Relaxed structures from a DFT study of MeCp adsorbed on Ir(111) precovered with 5.6 CO per nm²

They can include metastable forms and reference structures, such as a clean host or a free molecule. Learned potentials proposed many of the starting structures, and made any amorphous part.

A slab (C15H7Ir150O9), relaxed in rev-vdW-DF2 with the first 100 atoms held:
181
Lattice="13.643 0 0 -6.8215 11.8152 0 0 0 27.5" pbc="T T F"
Ir 1.364 0.788 6
Ir 4.093 0.788 6
Ir 6.821 0.788 6
Ir 9.55 0.788 6
Ir 12.279 0.788 6
Ir 0 3.151 6
Ir 2.729 3.151 6
Ir 5.457 3.151 6
Ir 8.186 3.151 6
Ir 10.914 3.151 6
Ir -1.364 5.514 6
Ir 1.364 5.514 6
Ir 4.093 5.514 6
Ir 6.822 5.514 6
Ir 9.55 5.514 6
Ir -2.729 7.877 6
Ir 0 7.877 6
Ir 2.729 7.877 6
Ir 5.457 7.877 6
Ir 8.186 7.877 6
Ir -4.093 10.24 6
Ir -1.364 10.24 6
Ir 1.364 10.24 6
Ir 4.093 10.24 6
Ir 6.822 10.24 6
Ir 0 0 8.228
Ir 2.729 0 8.228
Ir 5.457 0 8.228
Ir 8.186 0 8.228
Ir 10.914 0 8.228
Ir -1.364 2.363 8.228
Ir 1.364 2.363 8.228
Ir 4.093 2.363 8.228
Ir 6.822 2.363 8.228
Ir 9.55 2.363 8.228
Ir -2.729 4.726 8.228
Ir 0 4.726 8.228
Ir 2.729 4.726 8.228
Ir 5.457 4.726 8.228
Ir 8.186 4.726 8.228
Ir -4.093 7.089 8.228
Ir -1.364 7.089 8.228
Ir 1.364 7.089 8.228
Ir 4.093 7.089 8.228
Ir 6.821 7.089 8.228
Ir -5.457 9.452 8.228
Ir -2.729 9.452 8.228
Ir 0 9.452 8.228
Ir 2.729 9.452 8.228
Ir 5.457 9.452 8.228
Ir 0 1.575 10.456
Ir 2.729 1.575 10.456
Ir 5.457 1.575 10.456
Ir 8.186 1.575 10.456
Ir 10.914 1.575 10.456
Ir -1.364 3.938 10.456
Ir 1.364 3.938 10.456
Ir 4.093 3.938 10.456
Ir 6.822 3.938 10.456
Ir 9.55 3.938 10.456
Ir -2.729 6.301 10.456
Ir 0 6.301 10.456
Ir 2.729 6.301 10.456
Ir 5.457 6.301 10.456
Ir 8.186 6.301 10.456
Ir -4.093 8.665 10.456
Ir -1.364 8.665 10.456
Ir 1.364 8.665 10.456
Ir 4.093 8.665 10.456
Ir 6.821 8.665 10.456
Ir -5.457 11.027 10.456
Ir -2.729 11.027 10.456
Ir 0 11.027 10.456
Ir 2.729 11.027 10.456
Ir 5.457 11.027 10.456
Ir 1.364 0.788 12.684
Ir 4.093 0.788 12.684
Ir 6.821 0.788 12.684
Ir 9.55 0.788 12.684
Ir 12.279 0.788 12.684
Ir 0 3.151 12.684
Ir 2.729 3.151 12.684
Ir 5.457 3.151 12.684
Ir 8.186 3.151 12.684
Ir 10.914 3.151 12.684
Ir -1.364 5.514 12.684
Ir 1.364 5.514 12.684
Ir 4.093 5.514 12.684
Ir 6.822 5.514 12.684
Ir 9.55 5.514 12.684
Ir -2.729 7.877 12.684
Ir 0 7.877 12.684
Ir 2.729 7.877 12.684
Ir 5.457 7.877 12.684
Ir 8.186 7.877 12.684
Ir -4.093 10.24 12.684
Ir -1.364 10.24 12.684
Ir 1.364 10.24 12.684
Ir 4.093 10.24 12.684
Ir 6.822 10.24 12.684
Ir 2.714 0.003 14.897
Ir 5.456 0.008 14.886
Ir 1.361 2.351 14.897
Ir 4.104 2.368 14.925
Ir 6.808 2.361 14.902
Ir 9.553 2.365 14.895
Ir 12.282 2.354 14.902
Ir -0.002 4.74 14.904
Ir 2.735 4.72 14.888
Ir 5.452 4.713 14.9
Ir 8.197 4.731 14.925
Ir 10.897 4.726 14.913
Ir -1.363 7.09 14.908
Ir 1.344 7.084 14.902
Ir 4.093 7.095 14.888
Ir 6.823 7.092 14.896
Ir 9.541 7.073 14.915
Ir -2.719 9.447 14.903
Ir -0.009 9.438 14.899
Ir -5.463 9.462 14.894
Ir 2.751 9.458 14.934
Ir 5.447 9.462 14.914
Ir 1.37 11.812 14.891
Ir 4.092 11.8 14.923
Ir 0.011 0.008 14.954
Ir 8.182 1.576 17.044
Ir 10.902 1.589 17.049
Ir -1.355 3.933 17.034
Ir 1.372 3.962 17.044
Ir 2.716 6.292 17.034
Ir 5.452 6.292 17.04
Ir -4.103 8.681 17.029
Ir 1.355 8.656 17.039
Ir 6.834 8.658 17.044
Ir -2.711 11.034 17.042
Ir -0.02 11.024 17.034
Ir 2.737 1.582 17.061
Ir 6.815 3.935 17.058
Ir -2.726 6.308 17.102
Ir 0.014 1.636 17.302
Ir 5.47 1.56 17.302
Ir 9.55 3.911 17.298
Ir 4.086 3.962 17.3
Ir 0.011 6.291 17.305
Ir 8.159 6.323 17.295
Ir 4.087 8.619 17.29
Ir -1.367 8.684 17.267
Ir -5.41 11.018 17.298
Ir 2.68 11.039 17.295
Ir 5.452 11.036 17.256
C 5.567 1.385 19.134
C 0.084 1.963 19.115
C 9.616 3.715 19.125
C 3.995 4.103 19.133
C 7.991 6.462 19.121
C 4.297 8.326 19.098
C -5.116 10.904 19.115
C 2.382 11.064 19.114
C 5.461 11.098 19.101
C -2.311 6.591 19.175
C -0.945 6.006 19.284
C -2.108 8.069 19.262
C -0.703 8.353 19.33
C 0.039 7.052 19.39
H -0.785 5.01 19.703
H -2.878 8.731 19.664
H -3.089 6.158 19.811
H -0.286 9.252 19.789
H 1.977 7.76 20.024
H 1.794 5.983 20.084
O 0.136 2.197 20.25
C 1.277 6.941 20.23
O 4.45 8.139 20.232
O 5.626 1.264 20.284
O 9.67 3.602 20.278
O 3.927 4.2 20.286
O 7.898 6.558 20.273
O -4.912 10.827 20.253
O 2.17 11.052 20.254
O 5.465 11.149 20.257
H 0.99 7.013 21.294

A slab (C15H7Ir150O9), relaxed in rev-vdW-DF2 with the first 100 atoms held:
181
Lattice="13.643 0 0 -6.8215 11.8152 0 0 0 27.5" pbc="T T F"
Ir 1.364 0.788 6
Ir 4.093 0.788 6
Ir 6.821 0.788 6
Ir 9.55 0.788 6
Ir 12.279 0.788 6
Ir 0 3.151 6
Ir 2.729 3.151 6
Ir 5.457 3.151 6
Ir 8.186 3.151 6
Ir 10.914 3.151 6
Ir -1.364 5.514 6
Ir 1.364 5.514 6
Ir 4.093 5.514 6
Ir 6.822 5.514 6
Ir 9.55 5.514 6
Ir -2.729 7.877 6
Ir 0 7.877 6
Ir 2.729 7.877 6
Ir 5.457 7.877 6
Ir 8.186 7.877 6
Ir -4.093 10.24 6
Ir -1.364 10.24 6
Ir 1.364 10.24 6
Ir 4.093 10.24 6
Ir 6.822 10.24 6
Ir 0 0 8.228
Ir 2.729 0 8.228
Ir 5.457 0 8.228
Ir 8.186 0 8.228
Ir 10.914 0 8.228
Ir -1.364 2.363 8.228
Ir 1.364 2.363 8.228
Ir 4.093 2.363 8.228
Ir 6.822 2.363 8.228
Ir 9.55 2.363 8.228
Ir -2.729 4.726 8.228
Ir 0 4.726 8.228
Ir 2.729 4.726 8.228
Ir 5.457 4.726 8.228
Ir 8.186 4.726 8.228
Ir -4.093 7.089 8.228
Ir -1.364 7.089 8.228
Ir 1.364 7.089 8.228
Ir 4.093 7.089 8.228
Ir 6.821 7.089 8.228
Ir -5.457 9.452 8.228
Ir -2.729 9.452 8.228
Ir 0 9.452 8.228
Ir 2.729 9.452 8.228
Ir 5.457 9.452 8.228
Ir 0 1.575 10.456
Ir 2.729 1.575 10.456
Ir 5.457 1.575 10.456
Ir 8.186 1.575 10.456
Ir 10.914 1.575 10.456
Ir -1.364 3.938 10.456
Ir 1.364 3.938 10.456
Ir 4.093 3.938 10.456
Ir 6.822 3.938 10.456
Ir 9.55 3.938 10.456
Ir -2.729 6.301 10.456
Ir 0 6.301 10.456
Ir 2.729 6.301 10.456
Ir 5.457 6.301 10.456
Ir 8.186 6.301 10.456
Ir -4.093 8.665 10.456
Ir -1.364 8.665 10.456
Ir 1.364 8.665 10.456
Ir 4.093 8.665 10.456
Ir 6.821 8.665 10.456
Ir -5.457 11.027 10.456
Ir -2.729 11.027 10.456
Ir 0 11.027 10.456
Ir 2.729 11.027 10.456
Ir 5.457 11.027 10.456
Ir 1.364 0.788 12.684
Ir 4.093 0.788 12.684
Ir 6.821 0.788 12.684
Ir 9.55 0.788 12.684
Ir 12.279 0.788 12.684
Ir 0 3.151 12.684
Ir 2.729 3.151 12.684
Ir 5.457 3.151 12.684
Ir 8.186 3.151 12.684
Ir 10.914 3.151 12.684
Ir -1.364 5.514 12.684
Ir 1.364 5.514 12.684
Ir 4.093 5.514 12.684
Ir 6.822 5.514 12.684
Ir 9.55 5.514 12.684
Ir -2.729 7.877 12.684
Ir 0 7.877 12.684
Ir 2.729 7.877 12.684
Ir 5.457 7.877 12.684
Ir 8.186 7.877 12.684
Ir -4.093 10.24 12.684
Ir -1.364 10.24 12.684
Ir 1.364 10.24 12.684
Ir 4.093 10.24 12.684
Ir 6.822 10.24 12.684
Ir 2.729 0.009 14.889
Ir 10.935 0.002 14.932
Ir 13.636 0.003 14.891
Ir 1.378 2.364 14.918
Ir 4.073 2.37 14.923
Ir 6.82 2.385 14.906
Ir 9.559 2.356 14.887
Ir 12.273 2.359 14.907
Ir -2.721 4.731 14.895
Ir 0.001 4.744 14.924
Ir 2.72 4.714 14.925
Ir 5.458 4.727 14.916
Ir 8.171 4.725 14.893
Ir -4.091 7.098 14.917
Ir -1.377 7.077 14.918
Ir 1.366 7.076 14.896
Ir 4.096 7.09 14.922
Ir 6.804 7.082 14.902
Ir -2.744 9.435 14.897
Ir 5.443 9.448 14.912
Ir 8.183 9.445 14.896
Ir -0.006 9.458 14.895
Ir 2.739 9.456 14.896
Ir -1.35 11.81 14.898
Ir 1.356 11.802 14.901
Ir 0 1.577 17.049
Ir 5.482 1.554 17.035
Ir 8.185 1.576 17.042
Ir 9.541 3.924 17.034
Ir 2.714 6.318 17.043
Ir 8.178 6.303 17.033
Ir -1.37 8.686 17.049
Ir 1.362 8.683 17.04
Ir 6.824 8.663 17.046
Ir -5.454 11.025 17.037
Ir -2.719 11.017 17.038
Ir -1.378 3.928 17.057
Ir 4.12 3.922 17.13
Ir 2.704 11.04 17.056
Ir 5.46 6.305 17.236
Ir 2.743 1.534 17.299
Ir 10.899 1.602 17.307
Ir 1.357 3.936 17.278
Ir 6.845 3.913 17.296
Ir -2.753 6.273 17.278
Ir 0.011 6.344 17.287
Ir -4.11 8.692 17.297
Ir 4.066 8.679 17.289
Ir 0.001 11.023 17.32
Ir 5.489 11.043 17.29
C 2.82 1.251 19.115
C 10.746 1.758 19.136
C 1.255 3.878 19.114
C -2.916 6.034 19.099
C 0.093 6.657 19.105
C 3.85 8.732 19.113
C -4.212 8.848 19.13
C 5.786 11.064 19.112
C 4.636 4.183 19.199
C 0.033 10.917 19.155
C 6.04 3.662 19.336
C 6.944 4.784 19.322
C 4.759 5.663 19.259
C 6.145 6.039 19.301
H 5.683 1.564 19.74
H 3.949 6.274 19.656
H 6.516 6.963 19.748
H 3.883 3.724 19.849
H 7.939 4.749 19.771
H 7.36 2.096 20.047
C 6.305 2.399 20.101
O -3.047 5.867 20.239
O 0.147 6.871 20.241
O 2.888 1.072 20.259
O 10.628 1.862 20.284
O 1.206 3.843 20.272
O 3.714 8.754 20.266
O -4.291 8.95 20.281
O 0.057 10.846 20.311
O 5.98 11.086 20.253
H 6.04 2.565 21.161

A slab (C15H7Ir150O9), relaxed in rev-vdW-DF2 with the first 100 atoms held:
181
Lattice="13.643 0 0 -6.8215 11.8152 0 0 0 27.5" pbc="T T F"
Ir 1.364 0.788 6
Ir 4.093 0.788 6
Ir 6.821 0.788 6
Ir 9.55 0.788 6
Ir 12.279 0.788 6
Ir 0 3.151 6
Ir 2.729 3.151 6
Ir 5.457 3.151 6
Ir 8.186 3.151 6
Ir 10.914 3.151 6
Ir -1.364 5.514 6
Ir 1.364 5.514 6
Ir 4.093 5.514 6
Ir 6.822 5.514 6
Ir 9.55 5.514 6
Ir -2.729 7.877 6
Ir 0 7.877 6
Ir 2.729 7.877 6
Ir 5.457 7.877 6
Ir 8.186 7.877 6
Ir -4.093 10.24 6
Ir -1.364 10.24 6
Ir 1.364 10.24 6
Ir 4.093 10.24 6
Ir 6.822 10.24 6
Ir 0 0 8.228
Ir 2.729 0 8.228
Ir 5.457 0 8.228
Ir 8.186 0 8.228
Ir 10.914 0 8.228
Ir -1.364 2.363 8.228
Ir 1.364 2.363 8.228
Ir 4.093 2.363 8.228
Ir 6.822 2.363 8.228
Ir 9.55 2.363 8.228
Ir -2.729 4.726 8.228
Ir 0 4.726 8.228
Ir 2.729 4.726 8.228
Ir 5.457 4.726 8.228
Ir 8.186 4.726 8.228
Ir -4.093 7.089 8.228
Ir -1.364 7.089 8.228
Ir 1.364 7.089 8.228
Ir 4.093 7.089 8.228
Ir 6.821 7.089 8.228
Ir -5.457 9.452 8.228
Ir -2.729 9.452 8.228
Ir 0 9.452 8.228
Ir 2.729 9.452 8.228
Ir 5.457 9.452 8.228
Ir 0 1.575 10.456
Ir 2.729 1.575 10.456
Ir 5.457 1.575 10.456
Ir 8.186 1.575 10.456
Ir 10.914 1.575 10.456
Ir -1.364 3.938 10.456
Ir 1.364 3.938 10.456
Ir 4.093 3.938 10.456
Ir 6.822 3.938 10.456
Ir 9.55 3.938 10.456
Ir -2.729 6.301 10.456
Ir 0 6.301 10.456
Ir 2.729 6.301 10.456
Ir 5.457 6.301 10.456
Ir 8.186 6.301 10.456
Ir -4.093 8.665 10.456
Ir -1.364 8.665 10.456
Ir 1.364 8.665 10.456
Ir 4.093 8.665 10.456
Ir 6.821 8.665 10.456
Ir -5.457 11.027 10.456
Ir -2.729 11.027 10.456
Ir 0 11.027 10.456
Ir 2.729 11.027 10.456
Ir 5.457 11.027 10.456
Ir 1.364 0.788 12.684
Ir 4.093 0.788 12.684
Ir 6.821 0.788 12.684
Ir 9.55 0.788 12.684
Ir 12.279 0.788 12.684
Ir 0 3.151 12.684
Ir 2.729 3.151 12.684
Ir 5.457 3.151 12.684
Ir 8.186 3.151 12.684
Ir 10.914 3.151 12.684
Ir -1.364 5.514 12.684
Ir 1.364 5.514 12.684
Ir 4.093 5.514 12.684
Ir 6.822 5.514 12.684
Ir 9.55 5.514 12.684
Ir -2.729 7.877 12.684
Ir 0 7.877 12.684
Ir 2.729 7.877 12.684
Ir 5.457 7.877 12.684
Ir 8.186 7.877 12.684
Ir -4.093 10.24 12.684
Ir -1.364 10.24 12.684
Ir 1.364 10.24 12.684
Ir 4.093 10.24 12.684
Ir 6.822 10.24 12.684
Ir 2.728 0.008 14.887
Ir 13.634 0.003 14.893
Ir 9.558 2.347 14.894
Ir 1.379 2.37 14.92
Ir 4.073 2.37 14.92
Ir 6.828 2.379 14.909
Ir 12.276 2.354 14.895
Ir -2.731 4.731 14.891
Ir 0.006 4.72 14.886
Ir 2.73 4.713 14.92
Ir 5.459 4.726 14.912
Ir 8.172 4.723 14.894
Ir -4.084 7.096 14.924
Ir -1.385 7.081 14.896
Ir 1.377 7.091 14.891
Ir 4.104 7.091 14.921
Ir 6.803 7.084 14.906
Ir -2.743 9.44 14.893
Ir 8.179 9.445 14.893
Ir 0.003 9.467 14.902
Ir 2.736 9.469 14.919
Ir 5.439 9.455 14.917
Ir -1.358 11.813 14.892
Ir 1.357 11.802 14.919
Ir 4.103 11.813 14.963
Ir 0.009 1.591 17.048
Ir 5.471 1.556 17.034
Ir 8.178 1.597 17.049
Ir 9.54 3.941 17.036
Ir -1.355 3.953 17.036
Ir 0.009 6.321 17.047
Ir 2.689 6.321 17.044
Ir 8.191 6.3 17.039
Ir 6.831 8.661 17.045
Ir -5.447 11.025 17.033
Ir -2.739 11.022 17.033
Ir 4.119 3.916 17.126
Ir -1.359 8.646 17.052
Ir 1.339 8.636 17.058
Ir 5.467 6.293 17.229
Ir 2.734 1.546 17.299
Ir 10.923 1.644 17.297
Ir 6.846 3.915 17.291
Ir 1.347 3.968 17.303
Ir -2.717 6.283 17.299
Ir -4.103 8.683 17.297
Ir 4.081 8.655 17.277
Ir -0.048 11.007 17.301
Ir 5.515 11.045 17.292
Ir 2.696 11.05 17.27
C 2.76 1.323 19.124
C 10.959 1.994 19.111
C 1.228 4.101 19.133
C -2.658 6.1 19.13
C 4.057 8.606 19.111
C -4.212 8.822 19.131
C -0.356 10.852 19.112
C 5.845 11.097 19.109
C 2.605 11.181 19.108
C 4.641 4.141 19.197
C 6.052 3.64 19.333
C 6.937 4.776 19.32
C 4.741 5.618 19.257
C 6.119 6.019 19.302
H 3.914 6.211 19.642
H 5.697 1.549 19.753
H 3.891 3.671 19.843
H 7.935 4.756 19.764
H 6.473 6.945 19.758
H 7.385 2.07 20.014
C 6.333 2.38 20.095
O 10.981 2.227 20.245
O -0.569 10.747 20.246
O 6.053 11.146 20.247
O 2.787 1.19 20.276
O 1.175 4.194 20.287
O -2.64 5.973 20.281
O 4.058 8.566 20.271
O -4.296 8.904 20.283
O 2.546 11.293 20.259
H 6.097 2.548 21.162
